Relaxed structures: Al on AlGaAs2(001)

The contact is strained to fit the semiconductor's face, in one or more orientations, and the learned potential PET-MAD chose the terminations. DFT then relaxed each cell, with the semiconductor's middle held.

A periodic cell with two interfaces (Al67As32Ga13), relaxed in r2SCAN:
112
Lattice="8.0294 0 0 0 8.0294 0 2.0035 3.3327 35.6083" pbc="T T T"
As 2.007 0 0
As 6.022 0 0
As 2.007 4.015 0
As 6.022 4.015 0
Al 2.007 2.007 1.411
Al 6.022 2.007 1.411
Al 2.007 6.022 1.411
Al 6.022 6.022 1.411
As 4.015 2.007 2.822
As 8.029 2.007 2.822
As 4.015 6.022 2.822
As 8.029 6.022 2.822
Ga 4.015 4.015 4.245
Ga 8.029 4.015 4.245
Ga 4.015 8.029 4.245
Ga 8.029 8.029 4.245
As 2.016 3.989 5.662
As 6.013 3.989 5.662
As 1.995 8.005 5.657
As 6.034 8.006 5.658
Al 1.92 1.978 7.073
Al 6.109 1.979 7.074
Al 2.079 5.995 7.07
Al 5.949 5.995 7.069
As 4.014 1.815 8.314
As 8.028 5.971 8.351
As 8.03 2.209 8.647
As 4.014 6.156 8.625
Ga 4.011 3.938 9.625
Al 8.027 8.046 9.7
Al 4.012 1.289 10.743
Al 8.026 5.325 10.749
Al 1.777 3.265 10.758
Al 6.244 3.267 10.762
Al 2.29 7.216 10.761
Al 5.732 7.215 10.76
Al 8.027 7.398 12.546
Al 1.977 1.311 12.64
Al 6.047 1.311 12.64
Al 4.012 3.383 12.562
Al 2.027 5.326 12.679
Al 5.996 5.327 12.68
Al 8.027 3.286 12.769
Al 4.012 7.309 12.801
Al 8.027 5.322 14.635
Al 4.012 9.344 14.634
Al 2.023 3.288 14.706
Al 6.001 3.288 14.706
Al 4.012 5.304 14.727
Al 1.973 7.31 14.711
Al 6.051 7.31 14.712
Al 8.027 9.309 14.701
Al 4.012 3.259 16.79
Al 8.027 3.28 16.756
Al 1.996 5.293 16.783
Al 6.028 5.294 16.783
Al 4.012 7.298 16.76
Al 8.027 7.278 16.79
Al 2.008 9.304 16.778
Al 6.016 9.304 16.778
Al 1.998 3.279 18.763
Al 6.027 3.278 18.763
Al 4.013 5.299 18.801
Al 8.027 5.295 18.785
Al 2.007 7.292 18.762
Al 6.018 7.292 18.762
Al 4.012 9.305 18.786
Al 8.027 9.306 18.802
Al 4.013 3.291 20.717
Al 8.027 3.304 20.73
Al 4.013 7.311 20.726
Al 8.027 7.304 20.727
Al 1.988 5.323 20.86
Al 6.037 5.323 20.86
Al 2.014 9.336 20.858
Al 6.011 9.337 20.858
Al 1.991 3.322 22.743
Al 6.033 3.322 22.743
Al 2.015 7.332 22.744
Al 6.01 7.332 22.744
As 4.012 3.352 24.227
As 4.012 7.357 24.248
As 8.027 7.365 24.235
As 8.027 3.341 24.252
Al 4.012 5.349 25.677
Al 8.026 5.357 25.673
Al 4.012 9.372 25.669
Al 8.026 9.363 25.681
As 2.004 5.348 27.092
As 6.02 5.348 27.092
As 2.007 9.363 27.092
As 6.016 9.363 27.092
Ga 2.003 3.34 28.515
Ga 6.02 3.34 28.515
Ga 2.006 7.354 28.514
Ga 6.017 7.354 28.514
As 4.011 3.335 29.935
As 8.026 3.334 29.936
As 4.011 7.349 29.936
As 8.026 7.349 29.934
Al 4.011 5.34 31.353
Al 8.025 5.34 31.353
Al 4.011 9.355 31.353
Al 8.025 9.355 31.353
As 2.003 5.34 32.764
As 6.018 5.34 32.764
As 2.003 9.355 32.764
As 6.018 9.355 32.764
Ga 2.003 3.333 34.186
Ga 6.018 3.333 34.186
Ga 2.003 7.347 34.186
Ga 6.018 7.347 34.186

A periodic cell with two interfaces (Al71As32Ga13), relaxed in r2SCAN:
116
Lattice="4.0147 4.0147 0 -8.0294 8.0294 0 0.7253 -4.7104 36.4661" pbc="T T T"
As -2.007 4.015 0
As 2.007 4.015 0
As -6.022 8.029 0
As -2.007 8.029 0
Al -2.007 2.007 1.411
Al 2.007 2.007 1.411
Al -6.022 6.022 1.411
Al -2.007 6.022 1.411
As 0 2.007 2.822
As -4.015 6.022 2.822
As 0 6.022 2.822
As -4.015 10.037 2.822
Ga 0 0 4.245
Ga -4.015 4.015 4.245
Ga 0 4.015 4.245
Ga -4.015 8.029 4.245
As -2.011 4.015 5.643
As 1.986 4.062 5.692
As -6.023 8.028 5.656
As -1.993 7.986 5.687
Al 1.957 2.017 7.043
Al -5.969 6.01 7.05
Al -2.113 2.085 7.134
Al -1.933 5.956 7.127
As -4.014 10.036 8.364
As -0.065 2.069 8.476
As -3.963 5.943 8.501
As -0.025 6.035 8.681
Al -0.321 -0.035 9.723
Ga -3.746 8.069 9.743
Al 1.204 4.789 10.627
Al -1.229 7.286 10.633
Al -0.578 2.689 10.853
Al -3.398 5.317 10.87
Al -6.022 8.066 11.054
Al -2.962 2.997 12.232
Al -1.021 5.037 12.234
Al 1.745 2.433 12.29
Al -5.693 5.642 12.305
Al -3.614 7.693 12.331
Al -0.351 0.361 12.352
Al 4.045 2.022 13.749
Al 2.034 0.009 13.768
Al -0.636 2.687 13.78
Al 1.356 4.721 13.775
Al -3.336 5.346 13.776
Al -1.313 7.355 13.78
Al -0.284 0.354 15.212
Al 1.708 2.338 15.194
Al -2.987 3.015 15.19
Al -0.98 5.034 15.18
Al -5.669 5.704 15.203
Al -3.653 7.701 15.223
Al 4.038 2.033 16.635
Al -0.624 2.688 16.642
Al 1.38 4.673 16.622
Al -3.324 5.36 16.616
Al 2.045 0.011 16.681
Al -1.311 7.37 16.654
Al -2.96 3.002 18.043
Al -0.299 0.353 18.102
Al 1.702 2.351 18.111
Al -0.945 5.002 18.064
Al -5.663 5.698 18.075
Al -3.643 7.728 18.059
Al -3.306 5.352 19.44
Al -5.314 3.352 19.502
Al 0.016 -1.98 19.551
Al 2.051 0.018 19.569
Al -2.592 0.642 19.566
Al -0.633 2.664 19.584
Al -3.008 3.029 20.909
Al -0.954 5.034 20.897
Al -5.627 5.684 20.892
Al -3.617 7.675 20.903
Al -0.215 0.329 21.135
Al 1.677 2.318 21.131
Al -3.294 5.341 22.215
Al 0.086 -2.141 22.331
Al -2.641 0.766 22.308
Al -3.211 3.118 23.655
Al -3.342 7.584 23.665
Al 0.684 -0.029 23.823
Al 0.793 2.641 23.814
As -5.284 3.319 25.013
As 2.721 -0.666 25.11
As -1.246 3.284 25.107
As -1.276 -0.69 25.206
Al -5.276 5.319 26.49
Al -1.287 5.333 26.487
Al -1.324 1.322 26.592
Al 2.79 1.305 26.585
As -3.283 5.326 27.921
As 0.781 -2.715 27.967
As -3.334 1.325 27.967
As 0.735 1.312 27.951
Ga 0.742 -0.692 29.375
Ga -3.298 3.332 29.373
Ga 0.72 3.315 29.375
Ga -3.273 7.323 29.372
As -1.277 -0.696 30.791
As 2.747 -0.696 30.796
As -5.294 3.319 30.804
As -1.287 3.319 30.796
Al -1.282 1.312 32.211
Al 2.733 1.312 32.211
Al -5.297 5.326 32.211
Al -1.282 5.326 32.211
As 0.725 -2.703 33.622
As -3.289 1.312 33.622
As 0.725 1.312 33.622
As -3.289 5.326 33.622
Ga 0.725 -0.696 35.044
Ga -3.289 3.319 35.044
Ga 0.725 3.319 35.044
Ga -3.289 7.334 35.044

A periodic cell with two interfaces (Al90As46Ga20), relaxed in r2SCAN:
156
Lattice="4.0147 8.0294 0 -8.0294 4.0147 0 1.8056 -1.4279 39.9809" pbc="T T T"
As -6.022 4.015 0
As -2.007 4.015 0
As 2.007 4.015 0
As -2.007 8.029 0
As 2.007 8.029 0
Al -2.007 2.007 1.411
Al -6.022 6.022 1.411
Al -2.007 6.022 1.411
Al 2.007 6.022 1.411
Al -2.007 10.037 1.411
As -4.015 2.007 2.822
As 0 2.007 2.822
As -4.015 6.022 2.822
As 0 6.022 2.822
As -4.015 10.037 2.822
Ga 0 0 4.245
Ga -4.015 4.015 4.245
Ga 0 4.015 4.245
Ga -4.015 8.029 4.245
Ga 0 8.029 4.245
As -6.023 4.005 5.664
As -2.006 4.023 5.664
As 2.009 4.014 5.67
As -2.008 8.028 5.675
As 2.005 8.025 5.67
Al -2.018 2.014 7.067
Al -6.013 6.011 7.071
Al -1.999 6.021 7.095
Al 2.007 6.019 7.093
Al -2.017 10.036 7.094
As -0.003 1.997 8.446
As -4.017 2.057 8.506
As -4.014 5.976 8.511
As 0.004 6.067 8.514
As -4.017 9.987 8.518
Ga -0.018 -0.007 9.865
Ga 0.01 4.006 9.851
Ga -4.003 7.951 9.944
Ga -0.001 8.11 9.934
Ga -4.014 4.016 10.007
As 1.973 3.92 11.323
As 2.035 8.118 11.339
As -6.105 4.033 11.39
As -1.927 3.997 11.38
As -1.994 8.022 11.393
Al 1.915 6.013 12.6
Al -1.341 5.996 12.724
Al -2.587 10.047 12.733
Al -1.488 2.047 12.884
Al 1.48 1.982 12.883
Al 3.473 5.804 14.775
Al 0.507 6.266 14.814
Al -0.145 0.575 14.869
Al 0.137 3.449 14.856
Al -2.625 3.807 14.87
Al -5.402 4.198 14.89
Al -5.067 7.014 14.918
Al 1.038 9.027 14.905
Al -2.306 6.627 15.038
Al -1.704 9.427 15.068
Al 1.788 4.658 16.803
Al 2.213 7.412 16.807
Al 1.395 1.818 16.876
Al -1.399 2.205 16.872
Al -4.164 2.619 16.91
Al -1.035 5.022 16.882
Al -3.859 5.421 16.893
Al -0.584 7.79 16.903
Al -3.435 8.275 16.887
Al -2.992 11.053 16.888
Al -0.225 0.614 18.875
Al 0.215 3.441 18.864
Al -2.595 3.841 18.875
Al -5.433 4.212 18.874
Al 3.393 5.84 18.898
Al 0.614 6.242 18.87
Al -2.201 6.653 18.862
Al -5.029 7.034 18.873
Al 1.015 9.049 18.883
Al -1.807 9.44 18.872
Al -0.59 7.827 20.85
Al 1.385 1.804 20.862
Al -1.387 2.247 20.865
Al -4.214 2.618 20.876
Al 1.809 4.624 20.879
Al -0.991 5.033 20.869
Al -3.797 5.432 20.874
Al 2.205 7.449 20.855
Al -3.404 8.233 20.857
Al -3.028 11.038 20.864
Al -5.41 4.261 22.843
Al -5.065 7.01 22.84
Al -1.799 9.474 22.832
Al -0.193 0.637 22.872
Al 0.21 3.416 22.899
Al -2.578 3.824 22.864
Al 3.399 5.88 22.882
Al 0.646 6.201 22.875
Al -2.185 6.625 22.867
Al 1.042 9.08 22.871
Al -3.556 8.226 24.638
Al -0.474 7.835 24.695
Al -1.391 2.169 24.822
Al -4.159 2.67 24.823
Al 5.062 7.131 24.778
Al 1.438 1.855 24.868
Al 1.753 4.626 24.949
Al -1.035 4.968 24.906
Al -3.845 5.383 24.85
Al 2.25 7.415 24.893
As -2.03 8.277 26.48
Al -2.255 3.295 27.076
Al 1.797 3.103 27.219
Al 1.818 6.082 27.21
Al -2.193 10.605 27.253
Al -2.21 6.032 27.413
As -0.261 2.65 28.534
As -4.162 2.677 28.598
As 3.796 6.598 28.623
As -0.122 6.511 28.687
As -4.285 6.572 28.671
Al -0.241 0.628 29.98
Al -0.155 8.624 29.983
Al -0.169 4.539 30.115
Al -4.286 4.601 30.112
Al 3.859 4.589 30.061
As -2.155 8.61 31.441
As 1.809 8.628 31.449
As 1.733 0.577 31.477
As -2.224 4.603 31.473
As 1.849 4.57 31.496
Ga -2.22 2.597 32.89
Ga 1.812 2.576 32.913
Ga -2.19 6.607 32.884
Ga 1.814 6.604 32.874
Ga -2.22 10.608 32.881
As -4.227 2.588 34.31
As -0.209 2.588 34.315
As -4.2 6.599 34.314
As -0.188 6.604 34.309
As 3.811 6.599 34.312
Al -0.202 0.579 35.725
Al -4.216 4.594 35.725
Al -0.202 4.594 35.725
Al 3.813 4.594 35.725
Al -0.202 8.609 35.725
As 1.806 0.579 37.137
As -2.209 4.594 37.137
As 1.806 4.594 37.137
As -2.209 8.609 37.137
As 1.806 8.609 37.137
Ga -2.209 2.587 38.559
Ga 1.806 2.587 38.559
Ga -2.209 6.601 38.559
Ga 1.806 6.601 38.559
Ga -2.209 10.616 38.559

A periodic cell with two interfaces (Al79As45Ga20), relaxed in r2SCAN:
144
Lattice="4.0147 4.0147 0 -12.0441 8.0294 0 1.2856 1.0615 37.0972" pbc="T T T"
As -6.022 4.015 0
As -2.007 4.015 0
As 2.007 4.015 0
As -10.037 8.029 0
As -6.022 8.029 0
Al -2.007 2.007 1.411
Al 2.007 2.007 1.411
Al -6.022 6.022 1.411
Al -2.007 6.022 1.411
Al -6.022 10.037 1.411
As 0 2.007 2.822
As -8.029 6.022 2.822
As -4.015 6.022 2.822
As 0 6.022 2.822
As -8.029 10.037 2.822
Ga -4.015 4.015 4.245
Ga 0 4.015 4.245
Ga 4.015 4.015 4.245
Ga -8.029 8.029 4.245
Ga -4.015 8.029 4.245
As -2.008 4.02 5.659
As 2.011 4.006 5.67
As -10.042 8.033 5.666
As -6.017 8.041 5.666
As -2.01 8.052 5.668
Al -1.982 2.01 7.068
Al 1.991 1.999 7.099
Al -6.006 6.049 7.096
Al -2.031 6.036 7.063
Al -6.022 10.047 7.087
As -0.002 6.041 8.421
As -0.008 2.011 8.531
As -8.025 6.085 8.497
As -4.006 6.057 8.527
As -8.033 10.014 8.498
Ga -4.015 3.984 9.881
Ga 3.986 3.969 9.922
Ga 0.002 4.092 9.887
Ga -3.989 8.118 9.917
Ga -8.028 8.053 9.988
As -2.013 4.049 11.302
As 1.967 4.023 11.359
As -10.088 8.059 11.39
As -5.961 8.061 11.397
As -1.969 8.09 11.357
Al 1.251 2.05 12.688
Al -1.561 2.052 12.681
Al -5.297 6.043 12.719
Al -2.422 6.058 12.675
Al -5.977 10.074 12.839
Al -3.031 3.22 14.937
Al -1.703 7.892 14.941
Al -0.293 2.585 14.97
Al 1.677 4.567 14.976
Al -1.025 5.259 14.967
Al -3.736 5.905 14.961
Al -4.408 8.6 14.98
Al -7.721 11.935 14.976
Al -6.42 6.577 15.081
Al -9.041 7.265 15.053
Al -7.106 9.236 15.061
Al -9.693 9.955 15.062
Al 1.188 3 17.333
Al -1.468 3.656 17.299
Al -4.13 4.32 17.338
Al 3.218 5.024 17.324
Al 0.554 5.664 17.307
Al -2.125 6.327 17.309
Al -4.802 6.986 17.319
Al -10.197 8.355 17.347
Al -2.792 8.985 17.342
Al -5.476 9.682 17.309
Al -8.174 10.365 17.326
Al -7.508 7.671 17.386
Al 2.768 3.429 19.604
Al -5.23 5.415 19.64
Al -0.566 6.769 19.634
Al -5.877 8.092 19.61
Al -8.634 8.78 19.635
Al -3.896 10.099 19.639
Al -6.613 10.775 19.598
Al 0.74 1.429 19.678
Al 0.095 4.112 19.675
Al -2.571 4.769 19.691
Al 2.091 6.106 19.657
Al -3.22 7.443 19.69
Al -6.31 6.462 21.922
Al -7.045 9.105 21.874
Al -5.075 11.106 21.911
Al -0.358 2.408 22.034
Al 1.646 4.399 21.995
Al -1.656 7.783 22.025
Al -4.316 8.428 22.018
Al -9.76 9.787 21.996
Al -7.756 11.767 21.955
Al -1.018 5.107 22.068
Al -3.673 5.764 22.055
Al 1.001 7.103 22.061
Al -7.632 7.644 23.997
Al -2.757 4.477 24.339
Al -10.775 8.704 24.328
Al -2.724 9.161 24.302
Al -6.472 10.074 24.271
Al 1.241 5.634 24.351
As -4.742 5.026 25.738
As -0.759 5.059 25.705
As 3.269 5.127 25.713
As -8.735 9.089 25.75
As -4.741 9.069 25.773
Al -0.686 3.085 27.165
Al 3.287 3.143 27.15
Al -4.755 7.036 27.172
Al -0.784 7.048 27.164
Al -4.71 11.079 27.217
As 1.275 7.073 28.545
As 1.301 3.065 28.59
As -6.732 7.073 28.617
As -2.759 7.072 28.601
As -6.753 11.1 28.573
Ga -2.74 5.051 29.997
Ga 1.289 5.088 29.996
Ga -10.758 9.088 30.008
Ga -6.746 9.096 30.009
Ga -2.735 9.076 30.024
As -4.737 5.07 31.432
As -0.725 5.073 31.418
As 3.292 5.078 31.426
As -8.752 9.088 31.429
As -4.744 9.093 31.434
Al -0.722 3.069 32.842
Al -4.736 7.084 32.842
Al -0.722 7.084 32.842
Al -8.751 11.098 32.842
Al -4.736 11.098 32.842
As 1.286 3.069 34.253
As -6.744 7.083 34.253
As -2.729 7.084 34.253
As 1.286 7.083 34.253
As -6.744 11.098 34.253
Ga -2.729 5.076 35.675
Ga 1.286 5.076 35.675
Ga -10.758 9.091 35.675
Ga -6.744 9.091 35.675
Ga -2.729 9.091 35.675
